Relaxed surfaces of K2BaO2 (R-3m)

Miller indices refer to the conventional cell with roughly a = 3.8 Å, c = 26.9 Å. A slab's termination, or an adsorbate's site, needn't be the most stable one. Unless it was free, the lattice is the bulk crystal's, which may come from another functional.

A (0001) slab (2 Ba, 4 K and 4 O atoms), relaxed in r2SCAN+D4:
10
Lattice="4.0015 0 0 -2.0007 3.4654 0 0 0 29.63" pbc="T T F"
K 0 0 7.902
O 2.001 1.155 9.092
Ba 0 2.31 10.632
O 0 0 12.179
K 2.001 1.155 13.355
K 0 2.31 16.275
O 0 0 17.451
Ba 2.001 1.155 18.998
O 0 2.31 20.538
K 0 0 21.728
